Relaxed structures: P4/mmm TiAlN2(001) [rock salt (100)] on Pn-3m Cu2O(110)

6 cells of TiAlN2(001) on 2 of Cu2O(110), with [100] along [1-10]; the film is strained by +2.5% and −3.3% in the plane and +0.5% along its normal. The learned potential PET-MAD placed the film on the substrate, for up to three pairs of terminations. DFT then relaxed up to 6 Å on each side of the interface, with the rest of the substrate held and the rest of the film rigid, and the same atoms of each slab alone.

The interface (18 Al, 64 Cu, 36 N, 32 O and 18 Ti atoms), relaxed in r2SCAN+rVV10:
168
Lattice="0 5.996 0 -8.4796 0 0 0 0 48" pbc="T T F"
Cu -6.662 3.002 6.704
Cu -2.422 3.002 6.704
O -6.235 0.005 7.386
O -1.995 0.005 7.386
O -8.43 3.002 7.357
O -4.191 3.002 7.357
Cu -5.117 1.411 7.515
Cu -0.877 1.411 7.515
Cu -5.115 4.595 7.519
Cu -0.875 4.595 7.519
Cu -7.337 0.005 8.833
Cu -3.097 0.005 8.833
Cu -7.556 2.997 9.02
Cu -3.316 2.997 9.02
O -8.429 0.005 10.333
O -4.189 0.005 10.333
Cu -5.24 1.518 10.376
Cu -1 1.518 10.376
O -6.327 3.004 10.4
O -2.087 3.004 10.4
Cu -5.236 4.486 10.371
Cu -0.996 4.486 10.371
Cu -7.42 0 11.855
Cu -3.18 0 11.855
Cu -7.42 2.998 11.855
Cu -3.18 2.998 11.855
O -6.36 0 13.354
O -2.12 0 13.354
Cu -5.3 1.499 13.354
Cu -1.06 1.499 13.354
O -4.24 2.998 13.354
O 0 2.998 13.354
Cu -5.3 4.497 13.354
Cu -1.06 4.497 13.354
Cu -7.42 0 14.853
Cu -3.18 0 14.853
Cu -7.42 2.998 14.853
Cu -3.18 2.998 14.853
O -4.24 0 16.352
O 0 0 16.352
Cu -5.3 1.499 16.352
Cu -1.06 1.499 16.352
O -6.36 2.998 16.352
O -2.12 2.998 16.352
Cu -5.3 4.497 16.352
Cu -1.06 4.497 16.352
Cu -7.42 0 17.851
Cu -3.18 0 17.851
Cu -7.42 2.998 17.851
Cu -3.18 2.998 17.851
O -6.36 0 19.35
O -2.12 0 19.35
Cu -5.3 1.499 19.35
Cu -1.06 1.499 19.35
O -4.24 2.998 19.35
O 0 2.998 19.35
Cu -5.3 4.497 19.35
Cu -1.06 4.497 19.35
Cu -7.42 0 20.849
Cu -3.18 0 20.849
Cu -7.42 2.998 20.849
Cu -3.18 2.998 20.849
O -4.24 0 22.348
O 0 0 22.348
Cu -5.3 1.499 22.348
Cu -1.06 1.499 22.348
O -6.36 2.998 22.348
O -2.12 2.998 22.348
Cu -5.3 4.497 22.348
Cu -1.06 4.497 22.348
Cu -7.42 0 23.847
Cu -3.18 0 23.847
Cu -7.42 2.998 23.847
Cu -3.18 2.998 23.847
Cu -1.372 1.38 25.011
O -0.289 2.861 25.037
Cu -1.213 4.396 25.314
O -6.436 0.09 25.393
O -4.177 3.097 25.402
Cu -5.257 4.632 25.413
O -2.283 5.86 25.434
Cu -5.331 1.618 25.475
Cu -8.28 2.02 26.68
Cu -3.373 0.056 26.98
Cu -3.26 3.144 27.035
Cu -6.48 3.371 27.121
Cu -7.258 5.79 27.115
Cu -5.005 1.353 28.088
Cu -0.252 3.795 28.176
Cu -5.088 5.029 28.219
Cu -1.169 1.602 28.611
O -2.499 0.122 28.731
O -2.488 3.184 28.701
O -8.239 5.544 28.732
Cu -7.261 1.755 28.822
O -5.298 3.178 28.771
Ti -2.645 0.027 30.486
Ti -2.642 3.071 30.507
Ti -8.292 5.906 30.538
Ti -5.452 3.072 30.615
Ti -5.455 0.037 30.816
N -6.894 1.505 30.828
N -4.045 1.546 30.899
N -1.227 1.515 30.9
Ti -8.319 3.037 30.886
N -4.039 4.542 30.919
N -6.87 4.516 30.96
N -1.241 4.518 30.952
Al -1.259 1.482 32.847
Al -4.023 1.553 32.845
N -8.292 0.025 32.945
N -5.468 0.045 32.914
Al -6.887 1.508 32.872
N -8.287 2.991 32.928
N -5.47 3.015 32.935
Al -6.876 4.528 32.911
Al -4.021 4.51 32.869
Al -1.267 4.557 32.888
N -2.652 0.032 32.97
N -2.632 3.023 32.959
Ti -8.299 0.03 35.017
Ti -5.467 0.034 35.009
Ti -2.643 0.033 35.025
N -6.881 1.52 35.048
Ti -8.296 3.008 35.012
Ti -5.464 3.012 35.01
Ti -2.643 3.013 35.017
N -6.881 4.519 35.035
N -4.057 4.518 35.049
N -1.228 4.521 35.047
N -4.056 1.525 35.06
N -1.229 1.518 35.061
N -8.295 0.022 37.131
N -5.468 0.022 37.131
N -2.642 0.022 37.131
Al -6.882 1.521 37.131
Al -4.055 1.521 37.131
Al -1.229 1.521 37.131
N -8.295 3.02 37.131
N -5.468 3.02 37.131
N -2.642 3.02 37.131
Al -6.882 4.519 37.131
Al -4.055 4.519 37.131
Al -1.229 4.519 37.131
Ti -8.295 0.022 39.219
Ti -5.469 0.022 39.219
Ti -2.642 0.022 39.219
N -6.882 1.521 39.213
N -4.056 1.521 39.213
N -1.229 1.521 39.213
Ti -8.295 3.02 39.219
Ti -5.469 3.02 39.219
Ti -2.642 3.02 39.219
N -6.882 4.519 39.213
N -4.056 4.519 39.213
N -1.229 4.519 39.213
Al -6.883 1.524 41.295
Al -4.056 1.524 41.295
Al -1.23 1.524 41.295
Al -6.883 4.522 41.295
Al -4.056 4.522 41.295
Al -1.23 4.522 41.295
N -8.299 0.022 41.381
N -5.473 0.022 41.381
N -2.646 0.022 41.381
N -8.299 3.02 41.381
N -5.473 3.02 41.381
N -2.646 3.02 41.381

The strained slab of P4/mmm TiAlN2(001) [rock salt (100)] alone (18 Al, 36 N and 18 Ti atoms), relaxed in r2SCAN+rVV10:
72
Lattice="0 5.996 0 -8.4796 0 0 0 0 24" pbc="T T F"
N -6.903 1.472 6.727
N -4.076 1.472 6.727
N -1.25 1.472 6.727
N -6.903 4.47 6.727
N -4.076 4.47 6.727
N -1.25 4.47 6.727
Ti -8.316 2.971 6.777
Ti -5.489 2.971 6.777
Ti -2.663 2.971 6.777
Ti -8.316 5.968 6.777
Ti -5.489 5.969 6.777
Ti -2.663 5.969 6.777
Al -6.902 1.472 8.808
Al -4.076 1.472 8.808
Al -1.249 1.472 8.808
N -8.315 2.971 8.799
N -5.489 2.971 8.799
N -2.663 2.971 8.798
Al -6.902 4.47 8.808
Al -4.076 4.47 8.808
Al -1.249 4.47 8.808
N -8.316 5.968 8.798
N -5.49 5.969 8.799
N -2.662 5.968 8.798
N -6.902 1.472 10.894
N -4.076 1.472 10.894
N -1.249 1.472 10.894
Ti -8.316 2.971 10.899
Ti -5.489 2.97 10.899
Ti -2.663 2.971 10.899
N -6.902 4.47 10.893
N -4.076 4.47 10.894
N -1.249 4.47 10.893
Ti -8.316 5.969 10.899
Ti -5.489 5.969 10.899
Ti -2.663 5.969 10.899
Al -6.902 1.472 12.99
Al -4.076 1.472 12.99
Al -1.249 1.472 12.99
N -8.315 2.971 12.99
N -5.489 2.971 12.99
N -2.662 2.971 12.99
Al -6.902 4.47 12.99
Al -4.076 4.47 12.99
Al -1.249 4.47 12.99
N -8.315 5.968 12.99
N -5.489 5.968 12.99
N -2.662 5.968 12.99
N -6.903 1.471 15.073
N -4.076 1.471 15.073
N -1.25 1.471 15.073
Ti -8.316 2.97 15.079
Ti -5.489 2.97 15.079
Ti -2.663 2.97 15.079
N -6.903 4.469 15.073
N -4.076 4.469 15.073
N -1.25 4.469 15.073
Ti -8.316 5.968 15.079
Ti -5.489 5.968 15.079
Ti -2.663 5.968 15.079
Al -6.903 1.475 17.154
Al -4.077 1.475 17.154
Al -1.25 1.475 17.154
N -8.32 2.97 17.24
N -5.493 2.97 17.24
N -2.667 2.97 17.24
Al -6.903 4.473 17.154
Al -4.077 4.473 17.154
Al -1.25 4.473 17.154
N -8.32 5.968 17.24
N -5.493 5.968 17.24
N -2.667 5.968 17.24

The interface (18 Al, 64 Cu, 36 N, 32 O and 18 Ti atoms), relaxed in r2SCAN+rVV10:
168
Lattice="0 5.996 0 -8.4796 0 0 0 0 48" pbc="T T F"
Cu -6.662 3.002 6.734
Cu -2.422 3.002 6.734
O -6.235 0.005 7.416
O -1.995 0.005 7.416
O -8.43 3.002 7.387
O -4.191 3.002 7.387
Cu -5.117 1.411 7.545
Cu -0.877 1.411 7.545
Cu -5.115 4.595 7.549
Cu -0.875 4.595 7.549
Cu -7.337 0.005 8.863
Cu -3.097 0.005 8.863
Cu -7.556 2.997 9.05
Cu -3.316 2.997 9.05
O -8.429 0.005 10.363
O -4.189 0.005 10.363
Cu -5.24 1.518 10.406
Cu -1 1.518 10.406
O -6.327 3.004 10.43
O -2.087 3.004 10.43
Cu -5.236 4.486 10.401
Cu -0.996 4.486 10.401
Cu -7.42 0 11.885
Cu -3.18 0 11.885
Cu -7.42 2.998 11.885
Cu -3.18 2.998 11.885
O -6.36 0 13.384
O -2.12 0 13.384
Cu -5.3 1.499 13.384
Cu -1.06 1.499 13.384
O -4.24 2.998 13.384
O 0 2.998 13.384
Cu -5.3 4.497 13.384
Cu -1.06 4.497 13.384
Cu -7.42 0 14.883
Cu -3.18 0 14.883
Cu -7.42 2.998 14.883
Cu -3.18 2.998 14.883
O -4.24 0 16.382
O 0 0 16.382
Cu -5.3 1.499 16.382
Cu -1.06 1.499 16.382
O -6.36 2.998 16.382
O -2.12 2.998 16.382
Cu -5.3 4.497 16.382
Cu -1.06 4.497 16.382
Cu -7.42 0 17.881
Cu -3.18 0 17.881
Cu -7.42 2.998 17.881
Cu -3.18 2.998 17.881
O -6.36 0 19.38
O -2.12 0 19.38
Cu -5.3 1.499 19.38
Cu -1.06 1.499 19.38
O -4.24 2.998 19.38
O 0 2.998 19.38
Cu -5.3 4.497 19.38
Cu -1.06 4.497 19.38
Cu -7.42 0 20.879
Cu -3.18 0 20.879
Cu -7.42 2.998 20.879
Cu -3.18 2.998 20.879
O -4.24 0 22.378
O 0 0 22.378
Cu -5.3 1.499 22.378
Cu -1.06 1.499 22.378
O -6.36 2.998 22.378
O -2.12 2.998 22.378
Cu -5.3 4.497 22.378
Cu -1.06 4.497 22.378
Cu -7.42 0 23.877
Cu -3.18 0 23.877
Cu -7.42 2.998 23.877
Cu -3.18 2.998 23.877
Cu -1.002 4.733 24.973
Cu -5.312 1.491 25.271
O -4.248 2.966 25.337
O -0.139 2.987 25.26
Cu -5.276 4.477 25.335
O -6.316 5.983 25.307
Cu -1.244 1.487 25.454
O -2.341 5.986 25.542
Cu -7.582 5.427 26.61
Cu -1.657 3.714 26.939
Cu -7.87 2.871 27.014
Cu -3.501 5.947 27.113
Cu -3.905 2.662 27.171
Cu -1.761 1.772 28.198
Cu -6.14 4.251 28.314
Cu -6.576 0.672 28.429
Cu -0.096 4.925 28.613
O -4.708 5.84 28.6
O -7.31 2.428 28.72
O -4.659 2.995 28.84
Cu -2.765 4.021 28.888
O -1.76 5.983 28.871
Al -4.566 5.859 30.381
Al -7.42 2.728 30.467
Al -4.608 2.763 30.566
Al -1.762 5.965 30.636
Al -1.718 2.812 30.783
N -0.28 4.278 30.843
Al -7.374 5.788 30.79
N -5.976 1.283 30.904
N -0.324 1.336 30.944
N -3.186 1.371 30.916
N -5.976 4.321 30.897
N -3.135 4.403 30.868
Ti -5.97 1.327 32.902
Ti -3.178 1.322 32.906
Ti -0.316 1.339 32.934
Ti -5.964 4.306 32.859
Ti -0.315 4.319 32.887
Ti -3.166 4.359 32.853
N -4.565 2.834 33.043
N -1.745 2.837 32.973
N -7.387 5.818 32.982
N -1.736 5.831 33.03
N -7.383 2.825 33.092
N -4.57 5.823 33.1
Al -1.746 2.839 35.05
N -5.981 1.322 35.106
N -3.144 1.345 35.1
N -0.328 1.325 35.098
Al -7.383 2.832 35.069
Al -4.563 2.836 35.057
N -5.98 4.33 35.108
N -3.143 4.323 35.092
N -0.328 4.331 35.084
Al -7.383 5.816 35.053
Al -4.568 5.82 35.069
Al -1.741 5.824 35.054
Ti -5.977 1.33 37.192
Ti -3.151 1.33 37.192
Ti -0.324 1.33 37.192
N -7.391 2.829 37.192
N -4.564 2.829 37.192
N -1.737 2.829 37.192
Ti -5.977 4.328 37.192
Ti -3.151 4.328 37.192
Ti -0.324 4.328 37.192
N -7.391 5.827 37.192
N -4.564 5.827 37.192
N -1.737 5.827 37.192
N -5.978 1.331 39.274
N -3.152 1.331 39.274
N -0.325 1.331 39.274
Al -7.39 2.83 39.275
Al -4.564 2.83 39.275
Al -1.737 2.83 39.275
N -5.978 4.329 39.274
N -3.152 4.329 39.274
N -0.325 4.329 39.274
Al -7.39 5.828 39.275
Al -4.564 5.828 39.275
Al -1.737 5.828 39.275
Ti -5.978 1.331 41.285
Ti -3.152 1.331 41.285
Ti -0.325 1.331 41.285
N -7.392 2.83 41.336
N -4.566 2.83 41.336
N -1.739 2.83 41.336
Ti -5.978 4.329 41.285
Ti -3.152 4.329 41.285
Ti -0.325 4.329 41.285
N -7.392 5.828 41.336
N -4.566 5.828 41.336
N -1.739 5.828 41.336

The strained slab of P4/mmm TiAlN2(001) [rock salt (100)] alone (18 Al, 36 N and 18 Ti atoms), relaxed in r2SCAN+rVV10:
72
Lattice="0 5.996 0 -8.4796 0 0 0 0 24" pbc="T T F"
N -5.966 1.327 6.722
N -3.14 1.327 6.722
N -0.313 1.327 6.722
N -5.966 4.325 6.722
N -3.14 4.325 6.722
N -0.313 4.325 6.722
Al -7.38 2.826 6.829
Al -4.553 2.826 6.829
Al -1.727 2.826 6.829
Al -7.38 5.824 6.829
Al -4.553 5.824 6.829
Al -1.727 5.824 6.829
Ti -5.966 1.327 8.891
Ti -3.14 1.327 8.891
Ti -0.313 1.327 8.891
N -7.38 2.826 8.886
N -4.553 2.826 8.886
N -1.727 2.826 8.886
Ti -5.966 4.325 8.891
Ti -3.14 4.325 8.891
Ti -0.313 4.325 8.891
N -7.38 5.824 8.886
N -4.553 5.824 8.886
N -1.727 5.824 8.886
N -5.966 1.327 10.997
N -3.14 1.327 10.997
N -0.313 1.327 10.997
Al -7.379 2.826 10.992
Al -4.553 2.826 10.992
Al -1.726 2.826 10.992
N -5.966 4.325 10.997
N -3.14 4.325 10.997
N -0.313 4.325 10.997
Al -7.379 5.824 10.992
Al -4.553 5.824 10.992
Al -1.726 5.824 10.992
Ti -5.966 1.327 13.094
Ti -3.139 1.327 13.094
Ti -0.313 1.327 13.094
N -7.379 2.826 13.094
N -4.553 2.826 13.094
N -1.726 2.826 13.094
Ti -5.966 4.325 13.094
Ti -3.139 4.325 13.094
Ti -0.313 4.325 13.094
N -7.379 5.824 13.094
N -4.553 5.824 13.094
N -1.726 5.824 13.094
N -5.967 1.328 15.175
N -3.141 1.328 15.175
N -0.314 1.328 15.175
Al -7.379 2.827 15.177
Al -4.553 2.827 15.177
Al -1.726 2.827 15.177
N -5.967 4.326 15.175
N -3.141 4.326 15.175
N -0.314 4.326 15.175
Al -7.379 5.825 15.177
Al -4.553 5.825 15.177
Al -1.726 5.825 15.177
Ti -5.967 1.328 17.186
Ti -3.141 1.328 17.186
Ti -0.314 1.328 17.186
N -7.381 2.827 17.238
N -4.554 2.827 17.238
N -1.728 2.827 17.238
Ti -5.967 4.326 17.186
Ti -3.141 4.326 17.186
Ti -0.314 4.326 17.186
N -7.381 5.825 17.238
N -4.554 5.825 17.238
N -1.728 5.825 17.238
